Relaxed surfaces of CuRh2S2Se2 (F-43m)

Miller indices refer to the conventional cell with roughly a = 10.0 Å. A slab's termination, or an adsorbate's site, needn't be the most stable one. Unless it was free, the lattice is the bulk crystal's, which may come from another functional.

A (100) slab with N2 added as an adsorbate (4 Cu, 2 N, 8 Rh, 8 S and 8 Se atoms), relaxed in r2SCAN with the first 20 atoms held:
30
Lattice="7.114 0 0 0 7.114 0 0 0 23.2331" pbc="T T F"
Se 1.617 3.557 5.833
Se 5.497 3.557 5.833
S 1.603 0 6.074
S 5.511 0 6.074
Rh 0 1.741 6.23
Rh 0 5.373 6.23
Cu 3.557 3.557 7.185
S 0 1.65 8.434
S 0 5.464 8.434
Rh 1.717 0 8.482
Rh 5.397 0 8.482
Se 3.557 1.651 8.615
Se 3.557 5.463 8.615
Cu 0 3.557 9.783
Se 1.906 0 10.95
Se 5.208 0 10.95
Rh 3.557 1.84 11.084
S 1.907 3.557 11.131
S 5.207 3.557 11.131
Rh 3.557 5.274 11.084
Cu 0 0 12.342
Rh 1.766 3.557 13.377
Rh 5.338 3.557 13.381
S 3.547 1.948 13.494
S 3.547 5.166 13.494
Se 7.11 1.94 13.691
Se 7.11 5.174 13.691
Cu 3.423 0 14.481
N 3.144 0 16.357
N 2.965 0 17.443

A (100) slab with N2 added as an adsorbate (4 Cu, 2 N, 8 Rh, 8 S and 8 Se atoms), relaxed in r2SCAN with the first 15 atoms held:
30
Lattice="7.114 0 0 0 7.114 0 0 0 23.2331" pbc="T T F"
Cu 3.557 0 6.725
Se 0 1.921 7.055
Se 0 5.193 7.055
S 3.557 2.028 7.205
S 3.557 5.086 7.205
Rh 1.747 3.557 7.359
Rh 5.367 3.557 7.359
Cu 0 0 8.435
Rh 3.557 1.84 9.649
S 1.907 3.557 9.602
S 5.207 3.557 9.602
Rh 3.557 5.274 9.649
Se 1.906 0 9.783
Se 5.208 0 9.783
Cu 0 3.557 10.95
Se 3.557 1.642 12.122
Se 3.557 5.472 12.122
Rh 1.661 0 12.242
Rh 5.453 0 12.244
S 0 1.666 12.225
S 0 5.448 12.225
Cu 3.555 3.557 13.514
Rh 7.112 1.743 14.437
Rh 7.112 5.371 14.437
S 1.592 0 14.656
S 5.52 0 14.66
Se 1.603 3.557 14.834
Se 5.509 3.557 14.831
N 1.509 0 18.277
N 2.543 0 18.63

A (100) slab (4 Cu, 8 Rh, 8 S and 8 Se atoms), relaxed in r2SCAN with the first 20 atoms held:
28
Lattice="7.114 0 0 0 7.114 0 0 0 23.2331" pbc="T T F"
Se 1.617 3.557 5.833
Se 5.497 3.557 5.833
S 1.603 0 6.074
S 5.511 0 6.074
Rh 0 1.741 6.23
Rh 0 5.373 6.23
Cu 3.557 3.557 7.185
S 0 1.65 8.434
S 0 5.464 8.434
Rh 1.717 0 8.482
Rh 5.397 0 8.482
Se 3.557 1.651 8.615
Se 3.557 5.463 8.615
Cu 0 3.557 9.783
Se 1.906 0 10.95
Se 5.208 0 10.95
Rh 3.557 1.84 11.084
S 1.907 3.557 11.131
S 5.207 3.557 11.131
Rh 3.557 5.274 11.084
Cu 0 0 12.339
Rh 1.748 3.557 13.378
Rh 5.366 3.557 13.377
S 3.557 2.029 13.525
S 3.557 5.086 13.525
Se 0.001 1.926 13.69
Se 0.001 5.188 13.69
Cu 3.558 0 14.006
